Relaxed surfaces of Zr8ON2 (C2/m)

Miller indices refer to the conventional cell with roughly a = 10.3 Å, b = 7.7 Å, c = 4.9 Å, beta = 91.3°. A slab's termination, or an adsorbate's site, needn't be the most stable one. Unless it was free, the lattice is the bulk crystal's, which may come from another functional.

A (001) slab with H added as an adsorbate (1 H, 8 N, 4 O and 32 Zr atoms), relaxed in r2SCAN with the first 23 atoms held:
45
Lattice="6.4207 0 0 -2.7838 12.3156 0 0 0 24.7572" pbc="T T F"
O -2.709 12.294 6.48
Zr -0.218 1.818 7.407
Zr 2.213 11.147 7.392
Zr -0.985 11.583 7.423
N 5.026 3.686 7.489
Zr 0.426 4.933 7.457
Zr 3.773 5.462 7.541
Zr 1.588 8.064 7.455
N 0.367 9.844 7.487
Zr 3.171 2.417 7.723
Zr -1.476 8.53 7.713
Zr 4.479 0.571 9.899
Zr 1.316 1.072 9.856
N 3.114 2.348 9.917
Zr 1.912 4.213 9.899
Zr -0.157 6.729 9.897
Zr 3.102 7.259 9.881
N -1.51 8.507 9.933
Zr 3.711 10.364 9.889
Zr 5.032 3.673 9.973
Zr 0.392 9.835 9.958
O 1.717 6.093 11.135
O 3.565 12.251 11.122
Zr 3.036 2.354 12.278
Zr -1.521 8.495 12.304
N 0.355 9.837 12.334
Zr 2.153 11.093 12.349
Zr -0.262 1.81 12.36
N 4.956 3.673 12.353
Zr 0.325 4.964 12.409
Zr 3.584 5.451 12.35
Zr 1.578 7.989 12.379
Zr -0.995 11.614 12.36
Zr 4.891 3.6 14.544
Zr 0.346 9.847 14.571
Zr 4.28 0.502 14.74
N 3.054 2.313 14.747
Zr 1.233 1.098 14.797
Zr -0.14 6.777 14.842
N -1.512 8.521 14.761
Zr 3.613 10.242 14.792
Zr 1.867 4.201 14.85
Zr 3.094 7.154 14.857
H 1.805 10.944 15.726
O 1.573 6.04 15.78

A (001) slab with S added as an adsorbate (8 N, 4 O, 1 S and 32 Zr atoms), relaxed in r2SCAN with the first 23 atoms held:
45
Lattice="6.4207 0 0 -2.7838 12.3156 0 0 0 24.7572" pbc="T T F"
O -2.709 12.294 6.48
Zr -0.218 1.818 7.407
Zr 2.213 11.147 7.392
Zr -0.985 11.583 7.423
N 5.026 3.686 7.489
Zr 0.426 4.933 7.457
Zr 3.773 5.462 7.541
Zr 1.588 8.064 7.455
N 0.367 9.844 7.487
Zr 3.171 2.417 7.723
Zr -1.476 8.53 7.713
Zr 4.479 0.571 9.899
Zr 1.316 1.072 9.856
N 3.114 2.348 9.917
Zr 1.912 4.213 9.899
Zr -0.157 6.729 9.897
Zr 3.102 7.259 9.881
N -1.51 8.507 9.933
Zr 3.711 10.364 9.889
Zr 5.032 3.673 9.973
Zr 0.392 9.835 9.958
O 1.717 6.093 11.135
O 3.565 12.251 11.122
Zr 3.04 2.361 12.285
N 4.959 3.681 12.334
Zr 3.593 5.461 12.343
Zr -1.542 8.49 12.292
N 0.358 9.839 12.321
Zr -0.26 1.814 12.357
Zr 0.339 4.953 12.393
Zr 1.579 7.989 12.361
Zr 2.152 11.116 12.388
Zr -1.003 11.616 12.383
Zr 4.912 3.636 14.514
Zr 0.316 9.787 14.505
N 3.06 2.362 14.734
N -1.514 8.468 14.745
Zr 4.322 0.6 14.771
Zr 1.881 4.226 14.842
Zr -0.151 6.745 14.825
Zr 3.676 10.242 14.827
Zr 1.215 1.158 14.865
Zr 3.072 7.166 14.853
O 1.566 6.051 15.784
S 3.301 12.161 16.448

A (001) slab with S added as an adsorbate (8 N, 4 O, 1 S and 32 Zr atoms), relaxed in r2SCAN with the first 23 atoms held:
45
Lattice="6.4207 0 0 -2.7838 12.3156 0 0 0 24.7572" pbc="T T F"
O -2.709 12.294 6.48
Zr -0.218 1.818 7.407
Zr 2.213 11.147 7.392
Zr -0.985 11.583 7.423
N 5.026 3.686 7.489
Zr 0.426 4.933 7.457
Zr 3.773 5.462 7.541
Zr 1.588 8.064 7.455
N 0.367 9.844 7.487
Zr 3.171 2.417 7.723
Zr -1.476 8.53 7.713
Zr 4.479 0.571 9.899
Zr 1.316 1.072 9.856
N 3.114 2.348 9.917
Zr 1.912 4.213 9.899
Zr -0.157 6.729 9.897
Zr 3.102 7.259 9.881
N -1.51 8.507 9.933
Zr 3.711 10.364 9.889
Zr 5.032 3.673 9.973
Zr 0.392 9.835 9.958
O 1.717 6.093 11.135
O 3.565 12.251 11.122
Zr 3.099 2.296 12.283
N 4.938 3.701 12.346
Zr 3.556 5.435 12.283
Zr -1.462 8.395 12.31
N 0.356 9.852 12.325
Zr -1.077 11.534 12.314
Zr -0.199 1.87 12.35
Zr 0.301 5.021 12.422
Zr 1.664 8.047 12.42
Zr 2.075 11.225 12.406
Zr 0.267 9.879 14.55
Zr 4.868 3.676 14.555
N 3.11 2.263 14.675
Zr 3.604 10.034 14.687
Zr 1.487 0.806 14.813
Zr 0.061 6.774 14.848
N -1.429 8.392 14.791
Zr 4.623 0.679 14.878
Zr 3.304 6.882 14.863
Zr 1.745 3.992 14.978
O 1.702 5.903 15.804
S -0.05 2.336 16.202

A (001) slab with N added as an adsorbate (9 N, 4 O and 32 Zr atoms), relaxed in RPBE with the first 33 atoms held:
45
Lattice="6.4646 0 0 -2.8409 12.4109 0 0 0 24.8384" pbc="T T F"
O 0.059 0.02 6.477
Zr -0.207 1.874 7.436
Zr 2.147 11.295 7.405
Zr -1.068 11.668 7.435
N 5.04 3.73 7.485
Zr 0.378 5.029 7.468
Zr 3.746 5.493 7.546
Zr 1.598 8.189 7.498
N 0.32 9.944 7.478
Zr 3.207 2.426 7.747
Zr -1.494 8.594 7.734
Zr 4.529 0.595 9.921
Zr 1.349 1.033 9.89
Zr 1.882 4.207 9.926
Zr -0.15 6.8 9.919
Zr 3.14 7.261 9.913
Zr 3.669 10.405 9.916
N 3.133 2.354 9.959
Zr 5.037 3.73 10.006
N -1.538 8.558 9.976
Zr 0.341 9.943 9.987
O 1.712 6.138 11.176
O 3.546 12.345 11.162
Zr 3.063 2.343 12.332
Zr -0.247 1.865 12.412
N 4.966 3.719 12.38
Zr 0.286 5.04 12.449
Zr 3.57 5.477 12.417
Zr 1.589 8.079 12.423
Zr -1.547 8.541 12.352
N 0.332 9.926 12.363
Zr 2.119 11.222 12.425
Zr -1.057 11.684 12.42
Zr 4.875 3.587 14.605
Zr 0.33 9.844 14.612
Zr 4.057 0.49 14.746
N -1.539 8.59 14.839
Zr 1.099 1.208 14.94
N 2.971 2.361 14.879
Zr 1.859 4.286 14.888
Zr -0.198 6.804 14.905
Zr 3.041 7.31 14.944
Zr 3.819 10.448 14.866
N -0.769 11.705 14.927
O 1.551 6.115 15.863

A (001) slab (12 N, 6 O and 48 Zr atoms), relaxed in r2SCAN:
66
Lattice="6.4207 0 0 -2.7838 12.3156 0 0 0 29.6359" pbc="T T F"
O -2.708 12.275 7.73
Zr -0.22 1.803 8.651
N 5.032 3.675 8.735
Zr 0.447 4.917 8.718
Zr 1.578 8.042 8.698
N 0.365 9.832 8.74
Zr 2.224 11.12 8.652
Zr -0.978 11.578 8.67
Zr 3.792 5.45 8.784
Zr 3.161 2.411 8.978
Zr -1.485 8.525 8.969
Zr 1.306 1.08 11.114
Zr 3.074 7.273 11.123
Zr 4.473 0.564 11.152
N 3.112 2.337 11.179
Zr 5.038 3.661 11.205
Zr 1.909 4.206 11.166
Zr -0.179 6.712 11.167
N -1.522 8.503 11.187
Zr 0.389 9.819 11.195
Zr 3.699 10.365 11.157
O 1.707 6.087 12.374
O 3.543 12.246 12.371
Zr 3.624 5.427 13.54
Zr -0.269 1.827 13.588
Zr 3.096 2.352 13.566
Zr 1.54 7.986 13.595
Zr -1.518 8.511 13.565
N 0.356 9.831 13.649
Zr -0.995 11.574 13.557
N 4.963 3.669 13.659
Zr 0.321 4.917 13.659
Zr 2.127 11.082 13.651
Zr 1.238 1.046 15.976
N 3.016 2.295 15.977
Zr 1.828 4.137 16.048
Zr 3.069 7.197 15.985
N -1.581 8.448 15.987
Zr 3.655 10.294 16.041
Zr 4.356 0.537 16.096
Zr 4.883 3.612 16.069
Zr -0.23 6.706 16.079
Zr 0.293 9.768 16.071
O 1.652 6.033 17.265
O 3.488 12.192 17.262
Zr 2.942 2.303 18.431
Zr -1.614 8.46 18.441
N 0.297 9.776 18.449
Zr -0.35 1.758 18.47
N 4.868 3.627 18.457
Zr 0.252 4.884 18.522
Zr 3.506 5.4 18.484
Zr 1.497 7.914 18.479
Zr 2.122 11.006 18.512
Zr -1.046 11.567 18.469
Zr 4.819 3.553 20.658
Zr 0.26 9.754 20.667
Zr 4.188 0.514 20.852
Zr 1.112 1.047 20.918
N 2.947 2.289 20.901
N -1.59 8.447 20.896
Zr 3.618 10.237 20.938
Zr 1.778 4.16 20.984
Zr -0.247 6.701 20.966
Zr 2.972 7.159 20.984
O 1.482 6.004 21.906

A (111) slab (6 N, 3 O and 24 Zr atoms), relaxed in r2SCAN:
33
Lattice="6.4207 0 0 -1.9051 7.907 0 0 0 25.9516" pbc="T T F"
Zr 0.202 3.761 7.587
Zr 3.164 4.058 8.095
Zr 1.852 1.342 8.636
N 1.327 5.13 8.754
Zr 5.093 1.708 8.944
O 0.008 0.01 9.1
Zr -0.516 6.215 9.364
Zr 2.645 6.612 9.618
N 3.251 2.634 9.753
Zr 1.316 3.652 10.628
Zr 4.464 4.11 10.885
Zr 0.193 0.733 11.283
Zr 3.247 1.156 11.593
Zr 0.079 6.088 12.423
N 1.371 2.142 12.519
Zr 3.2 6.556 12.67
O 4.602 4.846 12.976
Zr -0.416 3.136 13.282
N 1.413 7.55 13.432
Zr 2.704 3.604 13.529
Zr 1.441 0.629 14.358
Zr 4.496 1.051 14.669
Zr 4.74 5.582 15.067
Zr 1.467 6.04 15.324
N -0.467 7.058 16.198
Zr 0.139 3.08 16.333
Zr 3.299 3.477 16.587
O 4.681 1.775 16.852
Zr 6.016 0.077 17.008
N 1.456 4.562 17.198
Zr 2.837 0.443 17.315
Zr -0.38 5.634 17.856
Zr 2.582 5.931 18.365

A (100) slab (4 N, 2 O and 16 Zr atoms), relaxed in r2SCAN:
22
Lattice="4.8798 0 0 0 7.6876 0 0 0 23.7234" pbc="T T F"
Zr 3.59 0 7.538
N 1.306 3.844 8.077
Zr 1.187 1.714 8.23
Zr 1.187 5.974 8.23
Zr 3.675 3.844 8.305
O 4.874 0 9.254
Zr 3.73 1.649 10.366
Zr 3.73 6.038 10.366
Zr 1.241 3.844 10.491
N 3.644 3.844 10.508
Zr 1.321 0 11.054
Zr 3.673 3.844 12.67
N 1.35 0 13.216
Zr 3.752 0 13.233
Zr 1.264 2.194 13.357
Zr 1.264 5.493 13.357
O 0.119 3.844 14.469
Zr 1.319 0 15.419
Zr 3.807 2.13 15.494
Zr 3.807 5.558 15.494
N 3.688 0 15.647
Zr 1.404 3.844 16.186

A (130) slab (20 N, 10 O and 80 Zr atoms), relaxed in r2SCAN:
110
Lattice="4.8798 0 0 0.6837 31.794 0 0 0 27.4325" pbc="T T F"
O 0.979 31.729 7.721
Zr 1.271 1.744 8.081
Zr 1.415 9.452 8.213
Zr 1.633 17.611 8.194
Zr 1.748 25.31 8.21
N 1.342 3.853 8.499
N 1.679 19.701 8.524
Zr 3.781 3.897 8.708
Zr 3.993 11.483 8.745
Zr 4.098 19.771 8.718
Zr 4.324 27.335 8.729
Zr 1.81 30.184 8.81
N 3.715 6.013 8.945
Zr 1.555 14.164 8.866
N 4.062 21.879 8.937
Zr 1.351 5.98 9.071
Zr 1.68 21.854 9.072
Zr 3.737 0.493 9.218
Zr 4.041 16.385 9.248
Zr 4.11 24.005 9.347
Zr 3.775 8.136 9.352
O 0.238 9.906 9.947
O 0.569 25.779 9.941
Zr 1.588 11.657 10.541
Zr 1.916 27.548 10.53
Zr 1.297 3.457 10.723
Zr 1.644 19.369 10.759
N 1.943 29.709 10.945
N 1.599 13.834 10.974
Zr 4.018 13.831 11.005
Zr 4.35 29.729 10.957
Zr 3.869 5.594 11.2
Zr 4.208 21.492 11.211
Zr 1.331 8.369 11.301
Zr 1.667 24.247 11.304
Zr 1.236 0.163 11.37
N 3.656 0.197 11.421
Zr 1.589 16.08 11.366
N 4.014 16.085 11.438
Zr 3.956 10.509 11.776
Zr 4.033 18.249 11.848
Zr 4.295 26.395 11.763
Zr 3.683 2.341 11.851
O 0.105 4.038 12.512
O 0.442 19.943 12.537
Zr 1.433 5.76 13.086
Zr 1.533 13.472 13.122
Zr 1.77 21.66 13.114
Zr 1.877 29.37 13.105
N 1.473 7.898 13.482
Zr 3.877 7.947 13.535
N 1.817 23.797 13.491
Zr 4.098 15.602 13.591
Zr 4.218 23.846 13.552
Zr 4.437 31.498 13.579
Zr 1.238 2.496 13.841
Zr 1.459 10.151 13.897
Zr 1.583 18.394 13.853
Zr 1.801 26.046 13.881
N 4.203 26.095 13.941
N 3.863 10.2 13.95
Zr 3.802 4.626 14.31
Zr 3.903 12.338 14.346
Zr 4.142 20.522 14.327
Zr 4.249 28.232 14.319
O 0.351 14.06 14.92
O 0.698 29.949 14.895
Zr 1.652 15.757 15.582
Zr 1.987 31.643 15.585
Zr 1.38 7.589 15.657
Zr 1.725 23.497 15.669
N 1.322 2.013 15.994
N 1.679 17.901 16.011
Zr 3.746 2.018 16.066
Zr 4.005 9.729 16.132
Zr 4.1 17.935 16.063
Zr 4.352 25.645 16.128
Zr 1.467 12.504 16.233
Zr 1.811 28.4 16.222
Zr 1.318 4.267 16.428
N 3.736 4.264 16.458
Zr 1.67 20.163 16.475
N 4.076 20.183 16.487
Zr 4.038 14.641 16.709
Zr 4.376 30.523 16.673
Zr 3.748 6.441 16.891
Zr 4.103 22.344 16.902
O 0.218 8.192 17.486
O 0.571 24.113 17.491
Zr 1.56 9.962 18.081
Zr 1.91 25.887 18.085
Zr 1.294 1.713 18.184
Zr 1.598 17.605 18.215
Zr 3.985 12.118 18.361
Zr 4.339 28.038 18.36
N 1.621 12.085 18.488
N 1.958 28.013 18.495
Zr 3.781 3.934 18.566
Zr 4.21 19.708 18.623
Zr 1.342 6.615 18.688
Zr 1.554 14.201 18.725
Zr 1.695 22.557 18.704
Zr 1.921 30.121 18.715
N 3.994 14.245 18.934
N 4.341 30.191 18.909
Zr 3.703 0.487 19.238
Zr 3.921 8.646 19.22
Zr 4.271 24.582 19.223
Zr 4.065 16.354 19.351
O 5.04 18.163 19.712

A (001) slab (6 N, 3 O and 24 Zr atoms), relaxed in r2SCAN with the first 11 atoms held:
33
Lattice="6.4207 0 0 -1.8185 6.1578 0 0 0 28.4715" pbc="T T F"
O -1.732 6.093 12.379
Zr 0.221 1.891 13.543
Zr 2.852 5.41 13.543
Zr 3.312 2.323 13.583
N 1.469 3.701 13.647
Zr -0.274 5.004 13.676
Zr 5.136 0.96 15.96
N 3.393 2.263 15.988
Zr 2.011 0.554 16.093
Zr 1.55 3.64 16.053
Zr 4.641 4.073 16.093
O 6.376 0.034 7.736
Zr 0.196 1.891 8.657
Zr -0.355 5.064 8.661
Zr 2.844 5.434 8.657
N 1.452 3.714 8.756
Zr 3.25 2.37 8.988
Zr 5.066 1.012 11.106
Zr 1.904 0.594 11.169
N 3.302 2.331 11.178
Zr 1.433 3.728 11.195
Zr 4.572 4.163 11.169
O -1.654 6.035 17.27
Zr 3.42 2.243 18.437
Zr 0.289 1.808 18.467
N 1.554 3.637 18.455
Zr -0.205 4.952 18.533
Zr 2.95 5.368 18.467
Zr 1.612 3.594 20.676
Zr 2.114 0.517 20.94
Zr 5.219 0.898 20.915
N 3.429 2.236 20.914
Zr 4.705 3.984 20.94
